Relaxed structures: amorphous Si84Al16 oxynitride with 48% N

A learned potential made each cell by melting and quenching, and DFT then relaxed it at 0 K.

A cell of the glass, with its volume free (Al6N28O31Si32), relaxed in r2SCAN+rVV10:
97
Lattice="10.5293 0 0 0 10.5293 0 0 0 10.5293" pbc="T T T"
O 9.416 4.584 0.391
O 8.853 8.809 0.619
O 6.52 2.923 0.668
O 0.08 0.285 0.758
Si 3.449 0.994 0.826
O 3.899 4.469 0.752
Si 7.454 8.025 0.965
Si 6.659 1.357 1.156
N 7.541 6.302 1.154
N 5.121 0.594 1.326
O 1.228 4.251 1.298
Si 1.227 7.647 1.328
Si 10.389 5.032 1.594
N 2.565 6.581 1.576
O 10.497 6.648 1.644
Si 2.69 4.843 1.726
O 4.154 8.577 1.832
Si 0.959 0.168 2.087
O 6.71 8.928 2.121
N 2.463 0.932 2.22
Si 5.26 9.67 2.187
O 7.659 1.341 2.425
N 1.131 8.97 2.415
Si 3.859 7.142 2.514
Al 6.803 5.595 2.72
O 5.167 6.217 2.704
O 9.821 4.784 3.106
O 7.352 3.994 3.16
O 2.802 4.475 3.327
N 0.086 0.443 3.616
Si 7.438 2.46 3.612
O 4.806 10.108 3.752
Al 3.075 0.647 3.926
O 5.928 2.127 4.045
N 7.822 6.565 3.996
Si 9.33 5.905 4.144
O 3.29 7.222 4.07
Si 0.887 9.351 4.082
Si 10.295 1.668 4.784
N 8.544 1.876 4.801
N 3.391 2.236 4.765
N 10.089 8.706 4.849
N 7.378 9.446 4.824
O 2.233 9.889 4.798
Al 8.964 10.233 4.82
O 0.477 3.062 4.851
Si 3.085 3.943 4.853
Si 7.324 7.751 5.129
Si 5.724 9.628 5.114
Si 4.339 6.662 5.173
Si 4.957 1.897 5.287
N 5.58 7.847 5.253
N 4.538 4.958 5.366
N 10.315 6.075 5.471
N 5.294 0.389 6.092
Al 0.232 4.346 6.063
N 2.058 4.468 6.197
Si 9.989 7.643 6.156
N 10.031 0.703 6.322
O 8.334 7.514 6.438
Al 8.637 2.15 6.686
N 5.284 2.74 6.675
O 3.394 6.855 6.651
Si 5.174 4.387 6.905
O 6.712 4.923 7.009
N 9.256 3.886 7.101
Si 2.7 5.371 7.436
N 0.379 8.433 7.405
Si 5.529 1.34 7.627
Si 0.242 10.246 7.573
Si 8.088 4.875 7.841
N 7.385 1.466 7.906
N 5.711 7.271 7.888
Si 4.206 7.678 7.872
O 1.735 0.229 8.05
N 4.041 4.708 8.235
O 7.477 9.264 8.208
O 1.618 6.171 8.403
O 4.483 0.332 8.459
N 2.981 8.518 8.562
Si 7.052 7.746 8.7
Si 1.376 7.791 8.677
Si 8.021 0.116 8.86
N 8.178 6.33 8.881
Si 3.058 10.221 8.865
N 9.711 10.35 8.931
O 5.459 2.533 9.056
O 7.655 4.024 9.325
Si 6.999 2.468 9.617
Al 4.128 3.582 9.791
O 6.529 8.177 10.195
N 0.801 8.271 10.236
N 7.481 0.896 10.273
O 3.229 2.204 10.341
Si 8.145 5.434 10.373
Si 10.114 9.533 10.396
O 2.904 10.26 10.465

A cell of the glass, with its volume free (Al6N30O32Si34), relaxed in r2SCAN+rVV10:
102
Lattice="10.6553 0 0 0 10.6553 0 0 0 10.6553" pbc="T T T"
O 9.033 8.49 0.139
N 2.888 10.608 0.795
O 8.321 0.114 0.903
O 9.164 2.685 0.896
Al 4.671 0.259 1.209
Si 0.069 3.139 1.178
Al 7.358 6.16 1.173
O 5.033 8.94 1.183
N 3.527 3.673 1.424
O 0.416 6.698 1.373
Si 8.378 9.223 1.462
Al 1.127 8.363 1.663
Si 1.764 0.637 1.824
O 0.77 1.86 1.786
O 7.156 8.022 1.775
O 0.504 10.127 1.761
N 5.581 6.004 1.904
O 8.697 5.785 2.137
Si 5.528 7.709 2.23
O 0.178 4.283 2.287
N 5.266 1.45 2.383
Si 4.261 4.883 2.43
Si 10.235 5.747 2.539
Si 3.873 2.399 2.679
O 3.152 5.988 2.985
N 8.979 9.259 3.079
N 2.681 1.147 3.21
Si 10.585 9.814 3.335
N 1.037 8.553 3.461
N 4.727 8.023 3.691
Al 6.351 1.071 3.822
N 4.252 3.676 3.751
N 6.482 9.958 4.064
N 10.561 6.206 4.153
N 0.144 0.533 4.254
Si 3.691 6.792 4.276
N 8.001 1.67 4.46
Si 7.95 9.25 4.54
Si 1.721 1.143 4.649
O 8.968 4.113 4.69
Si 0.845 7.52 4.783
Si 5.615 8.815 4.944
O 1.705 2.708 5.109
O 6.398 3.776 5.091
Si 9.398 0.952 5.209
O 4.912 1.512 5.246
O 4.762 5.971 5.241
Si 7.858 3.115 5.327
Si 4.874 3.278 5.272
N 2.486 7.339 5.297
Si 9.872 5.246 5.426
N 7.11 7.904 5.363
N 8.809 10.071 5.731
N 2.338 0.292 6.033
O 10.566 8.11 5.972
O 10.117 2.06 6.181
N 4.514 9.342 6.195
Si 4.036 0.408 6.298
Si 0.768 3.068 6.404
N 0.452 4.7 6.458
N 8.878 5.857 6.661
Si 7.727 7.042 6.724
Si 3.236 8.065 6.671
N 4.236 3.889 6.79
Si 4.692 5.582 6.818
O 7.742 2.735 6.912
Si 9.675 9.175 6.939
O 6.367 6.054 7.435
O 2.105 8.732 7.549
Si 1.507 10.278 7.499
O 4.164 1.368 7.625
N 3.809 6.76 7.592
N 10.564 10.281 7.717
N 1.601 2.606 7.859
Si 3.364 2.785 7.94
N 8.498 8.18 7.854
Al 10.112 5.232 7.971
Si 8.122 2.937 8.462
N 9.688 3.548 8.66
O 2.282 0.042 8.915
O 6.93 3.925 9
Si 6.597 5.473 9.094
Si 0.4 2.635 9.159
O 0.049 6.313 9.231
O 7.918 1.598 9.388
O 3.604 3.366 9.42
Al 3.776 6.718 9.4
Si 8.164 7.893 9.505
O 3.955 8.631 9.621
O 6.663 8.605 9.605
O 5.169 5.763 9.713
O 10.442 1.253 9.908
N 7.766 6.297 9.985
Si 2.528 9.617 10.079
Si 5.381 9.266 10.179
O 5.368 0.18 10.265
N 2.55 5.787 10.377
Si 1.101 6.671 10.371
N 1.085 3.488 10.491
Si 8.946 1.337 10.611
Si 2.705 4.074 10.606
N 1.559 8.325 10.562

A cell of the glass, with its volume free (Al7N29O31Si32), relaxed in r2SCAN+rVV10:
99
Lattice="10.3372 0 0 0 10.3372 0 0 0 10.3372" pbc="T T T"
O 0.032 9.326 0.148
Al 4.893 5.521 0.165
O 2.895 9.883 0.193
O 1.121 7.114 0.263
N 4.097 7.226 0.396
N 10.21 1.555 0.616
Al 9.008 0.038 0.869
O 9.196 6.586 0.881
N 6.737 7.896 0.909
Si 7.597 6.36 1.076
Si 10.259 7.862 1.143
N 4.503 4.02 1.227
Al 4.08 0.533 1.26
N 1.092 4.204 1.603
Si 5.14 7.886 1.579
O 8.92 8.764 1.84
Si 0.186 2.676 1.951
N 4.785 9.462 2.146
N 7.958 0.575 2.253
O 0.818 8.057 2.507
N 3.618 1.758 2.603
Si 4.72 3.166 2.679
N 9.025 3.208 2.686
N 7.412 5.613 2.666
O 5.117 6.747 2.705
O 0.929 1.771 3.062
Si 7.891 1.982 3.109
Si 1.325 4.99 3.158
Si 8.227 9.481 3.152
N 6.278 2.547 3.252
Si 8.666 4.738 3.462
Si 5.931 5.662 3.589
Si 2.349 1.28 3.673
O 2.502 6.049 3.672
Si 5.235 9.56 3.742
O 2.037 9.983 3.783
N 4.738 4.434 3.903
N 10.151 5.537 3.859
Si 0.803 8.915 3.878
N 6.854 8.905 3.993
O 2.034 3.826 4.158
N 9.593 9.638 4.166
Si 3.256 4.87 4.631
O 5.166 0.601 4.698
O 4.559 8.461 4.739
Si 6.267 1.862 4.814
N 7.88 1.377 4.873
O 7.849 4.464 4.867
O 6.143 6.369 5.072
O 0.838 7.855 5.121
O 2.795 1.608 5.217
Si 6.056 7.961 5.218
Si 0.02 6.466 5.342
Si 9.187 0.302 5.46
O 0.031 1.336 5.789
O 5.308 2.53 5.996
Si 4.03 1.333 6.186
N 8.841 6.665 6.24
O 1.017 5.631 6.294
N 3.478 4.85 6.35
Si 8.101 5.02 6.413
O 6.226 8.528 6.711
Al 10.11 2.59 6.905
O 9.28 4.047 6.895
N 8.861 9.616 6.91
O 4.131 10.195 6.872
Al 5.011 4.122 7.095
Si 2.019 4.856 7.244
O 1.405 3.229 7.384
N 6.759 4.727 7.395
Si 8.984 7.923 7.458
O 3.661 2.147 7.589
Si 5.494 9.712 7.567
N 6.525 0.753 7.798
Si 8.186 0.327 8.064
O 9.229 1.619 8.189
O 0.09 7.608 8.161
Si 2.265 2.172 8.373
O 1.465 0.812 8.516
O 2.592 8.098 8.607
O 7.88 7.887 8.694
N 1.889 5.43 8.874
N 4.897 4.136 9.007
Si 1.363 7.074 9.015
Si 6.68 4.303 9.08
N 5.257 9.024 9.117
Si 6.452 1.365 9.513
O 10.194 3.951 9.612
Al 9.172 2.596 9.729
N 7.359 2.806 9.654
Si 3.689 8.514 9.724
Si 6.872 8.652 9.744
N 7.715 10.298 9.788
N 2.492 2.947 9.866
Al 1.21 0.254 10.145
Si 4.211 3.068 10.191
Si 1.34 4.285 10.168
N 6.762 5.511 10.237
N 4.954 1.5 10.281

A cell of the glass, with its volume free (Al6N28O31Si32), relaxed in r2SCAN+rVV10:
97
Lattice="10.4185 0 0 0 10.4185 0 0 0 10.4185" pbc="T T T"
Al 2.587 8.401 0.014
N 8.254 5.775 0.083
Si 4.498 5.898 0.088
N 7.276 8.779 0.06
O 3.901 9.671 0.215
O 6.957 3.441 0.431
N 1.354 1.003 0.485
Si 7.146 7.11 0.535
N 9.713 7.953 0.486
Si 1.451 2.727 0.897
Si 6.261 2.095 1.105
O 2.868 3.308 1.332
N 9.413 10.272 1.39
N 1.529 8.668 1.517
Si 0.783 10.205 1.555
O 4.807 5.444 1.738
O 7.176 0.972 1.802
Si 8.544 5.498 1.807
N 10.277 5.904 2.009
Si 0.19 7.635 1.961
N 7.273 6.605 2.169
N 0.392 2.948 2.288
N 5.293 2.598 2.381
Al 3.996 3.871 2.43
Si 8.209 0.036 2.633
Si 5.84 6.236 2.924
N 8.599 4.294 3.042
O 0.965 0.322 3.132
Si 10.358 4.513 3.066
O 5.185 7.691 3.247
O 10.161 8.252 3.42
O 7.296 9.322 3.443
O 5.03 10.395 3.436
Si 0.134 1.753 3.52
Si 5.28 1.546 3.668
N 9.057 0.776 3.989
O 3.329 4.359 3.967
Si 5.744 9.039 3.972
Al 7.314 3.795 4.234
N 5.947 5.077 4.179
O 6.741 1.941 4.441
O 0.644 4.918 4.446
Al 0.186 9.546 4.471
O 4.093 2.028 4.625
N 0.672 2.242 4.949
Si 4.422 4.992 4.978
O 3.845 6.494 5.195
Si 8.087 1.293 5.461
Al 1.296 3.771 5.582
N 5.235 8.889 5.66
O 8.099 3.14 5.836
N 1.1 9.777 6.03
Si 4.022 2.413 6.192
O 8.89 8.27 6.241
Al 1.096 1.164 6.336
Si 4.315 7.563 6.314
N 7.241 0.089 6.418
N 4.508 4.057 6.435
O 9.395 1.07 6.52
O 2.477 2.394 6.573
O 4.923 1.252 6.837
Si 5.596 10.178 6.829
O 8.751 5.427 6.907
O 0.677 7.216 6.912
Si 9.504 6.921 7.032
O 3.066 8.192 7.055
O 0.636 4.075 7.163
Si 1.526 8.64 7.246
Si 8.102 9.264 7.322
Si 8.272 3.893 7.355
O 4.98 6.514 7.419
Si 4.296 5.069 7.831
O 6.95 8.231 7.83
O 6.797 3.706 8.052
O 2.699 5.246 8.059
Si 9.413 1.199 8.157
N 0.714 1.421 8.248
N 9.155 2.898 8.457
Si 0.466 3.178 8.472
O 9.072 7.367 8.519
N 5.229 9.758 8.47
N 8.853 10.117 8.748
O 3.181 1.131 8.933
N 1.597 9.221 8.925
Si 6.104 8.496 9.217
Si 1.731 0.475 9.275
O 0.496 6.005 9.342
N 4.812 4.556 9.419
Si 6.043 3.352 9.47
Si 1.932 5.325 9.512
Si 4.467 0.391 9.592
N 1.291 3.691 9.864
Si 9.567 6.643 9.87
N 5.539 1.707 10
N 5.616 7.106 10.157
N 2.907 6.455 10.388
Si 8.87 9.369 10.401

A cell of the glass, with its volume free (Al6N30O32Si34), relaxed in r2SCAN+rVV10:
102
Lattice="10.4946 0 0 0 10.4946 0 0 0 10.4946" pbc="T T T"
Si 9.252 2.64 0.065
O 6.34 3.035 0.092
Si 6.566 6.594 0.123
Si 2.756 0.528 0.232
O 0.342 2.413 0.171
O 9.13 4.28 0.228
O 0.973 10.435 0.154
N 2.468 4.242 0.806
O 7.992 6.567 0.965
O 5.389 6.077 1.144
O 6.928 10.273 1.213
O 4.146 8.61 1.329
Si 8.507 5.128 1.449
N 8.574 2.012 1.505
N 1.265 8.272 1.454
Si 6.965 2.782 1.573
Si 0.619 9.876 1.791
O 9.488 9.867 1.843
N 2.97 0.491 1.937
O 7.308 4.288 2.152
Si 2.799 4.375 2.424
N 5.889 1.879 2.492
N 2.984 6.131 2.5
O 9.659 5.277 2.624
Si 4.716 5.935 2.645
Si 3.838 9.598 2.558
Si 6.538 0.298 2.712
Si 9.281 0.833 2.673
Si 1.966 7.427 2.884
N 0.62 0.711 2.957
N 1.645 3.232 3.082
N 4.482 4.25 3.057
Si 2.22 1.594 3.23
N 5.328 9.796 3.398
Al 10.455 3.593 3.633
N 2.874 8.667 3.625
N 7.937 0.491 3.72
O 5.503 6.983 3.661
Si 5.055 2.736 3.763
Si 9.872 6.192 4.02
N 0.795 7.06 4.077
N 3.644 1.916 4.251
Si 5.648 8.449 4.383
N 9.13 2.72 4.466
O 8.565 6.848 4.658
Si 7.859 1.711 4.973
N 6.313 2.571 5.042
N 0.016 4.903 4.974
O 7.052 8.764 5.125
O 2.933 6.202 5.186
Si 2.858 8.98 5.305
O 2.535 0.024 5.354
Si 1.317 5.934 5.522
O 4.516 8.423 5.667
Si 8.122 7.814 5.937
Al 3.513 1.279 5.99
Al 9.322 3.855 5.96
O 4.983 4.485 5.981
Si 3.667 5.298 6.336
Si 6.315 3.625 6.409
O 2.306 4.347 6.364
O 1.832 8.491 6.432
O 9.531 8.414 6.602
N 8.131 1.377 6.72
N 7.755 4.52 6.67
O 4.725 0.505 6.992
N 0.001 2.936 7.045
N 0.813 6.339 7.1
N 7.081 7.139 7.099
Al 5.275 7.52 7.176
O 2.618 2.016 7.268
Si 0.524 7.979 7.256
Si 1.63 3.227 7.395
O 4.072 6.305 7.501
Si 9.576 1.684 7.666
Si 7.691 5.734 7.916
N 6.066 2.912 7.987
O 0.003 0.409 8.138
Si 7.177 1.618 8.236
O 4.741 8.69 8.319
Si 4.877 10.347 8.422
Al 0.292 5.479 8.64
O 9.145 5.934 8.552
N 1.565 4.105 8.868
N 6.469 0.229 8.992
N 0.686 8.491 8.961
N 8.642 2.064 9.087
Si 5.766 3.958 9.342
N 6.644 5.464 9.29
O 4.253 4.414 9.359
Si 10.338 9.895 9.379
O 8.799 9.616 9.833
N 3.837 10.137 9.825
Al 2.892 5.348 9.881
O 2.702 1.922 10.007
O 3.171 7.327 9.97
O 1.076 6.173 10.1
N 6.213 8.216 10.243
Si 4.429 8.522 10.186
Si 7.175 9.686 10.207
Si 1.72 3.173 10.302
Si 1.502 7.706 10.293

A cell of the glass, with its volume free (Al6N28O31Si32), relaxed in r2SCAN+rVV10:
97
Lattice="10.5546 0 0 0 10.5546 0 0 0 10.5546" pbc="T T T"
Si 9.913 10.292 0.036
O 3.014 0.869 0.139
O 6.427 2.171 0.072
N 7.982 10.105 0.071
O 0.173 5.994 0.206
N 3.903 8.783 0.177
Si 4.328 10.466 0.361
Si 6.455 6.299 0.48
N 7.017 4.673 0.578
N 4.335 3.916 0.654
Si 0.489 2.481 0.823
N 9.628 3.583 0.791
Si 4.213 7.252 0.811
Si 5.945 3.371 1.003
N 1.525 3.939 1.061
N 2.812 6.254 1.096
Si 0.036 4.866 1.383
Si 3.039 4.551 1.608
O 5.085 0.346 1.713
N 10.001 10.142 1.704
N 5.576 6.96 1.908
Al 8.165 9.653 1.925
O 8.78 8.045 2.262
N 0.569 1.967 2.407
O 6.275 3.022 2.546
O 8.137 0.949 2.697
Si 9.974 0.807 2.809
N 10.259 5.712 2.803
O 6.61 9.18 2.96
O 3.26 4.445 3.211
Si 5.322 10.279 3.178
Si 9.079 6.894 3.288
Si 6.282 7.481 3.434
Si 7.027 1.947 3.471
O 4.005 9.446 3.572
O 7.525 6.46 3.675
O 3.329 6.944 3.953
N 5.803 0.992 4.165
Al 0.803 2.455 4.173
N 10.202 0.954 4.445
Si 3.197 5.42 4.539
Si 0.171 5.474 4.477
O 7.814 2.716 4.632
N 10.28 3.862 4.708
Si 3.933 8.25 4.693
N 9.858 6.985 4.841
N 5.557 7.79 4.997
O 1.667 5.488 5.083
O 2.087 2.554 5.367
Si 9.003 3.257 5.535
O 4.218 5.004 5.691
Si 5.451 1.184 5.855
O 3.043 8.754 5.907
Si 10.178 0.391 5.981
O 3.899 0.808 6.125
Si 9.808 7.943 6.249
N 9.072 9.614 6.262
O 5.795 2.657 6.371
O 6.3 10.432 6.405
N 1.241 0.237 6.472
Si 2.462 1.472 6.497
O 9.594 1.922 6.688
Al 5.466 4.354 6.787
Al 5.86 7.414 6.834
N 8.661 4.133 6.913
N 0.738 8.235 7.025
Si 1.979 9.343 6.979
N 6.633 5.823 7.12
Si 7.655 10.043 7.188
N 9.333 6.953 7.603
Si 8.217 5.624 7.662
O 4.669 8.104 7.882
Si 9.447 3.069 7.978
N 2.481 1.994 8.15
O 7.314 8.689 8.117
O 7.872 0.657 8.232
O 0.301 3.718 8.405
Al 1.984 3.66 8.413
O 4.707 4.092 8.372
Si 0.095 7.74 8.522
N 2.626 9.826 8.504
Si 4.204 9.172 8.967
O 8.506 2.738 9.249
O 8.568 5.236 9.222
O 1.512 7.298 9.229
Si 2.106 0.763 9.318
O 2.614 5.035 9.332
N 9.834 8.866 9.535
N 5.231 10.474 9.457
Si 8.099 8.662 9.632
Al 6.848 0.779 9.675
Si 4.335 4.846 9.707
N 0.477 1.088 10.117
N 5.018 6.34 10.085
Si 8.379 4.031 10.284
Si 1.723 6.171 10.338
O 7.511 7.381 10.421
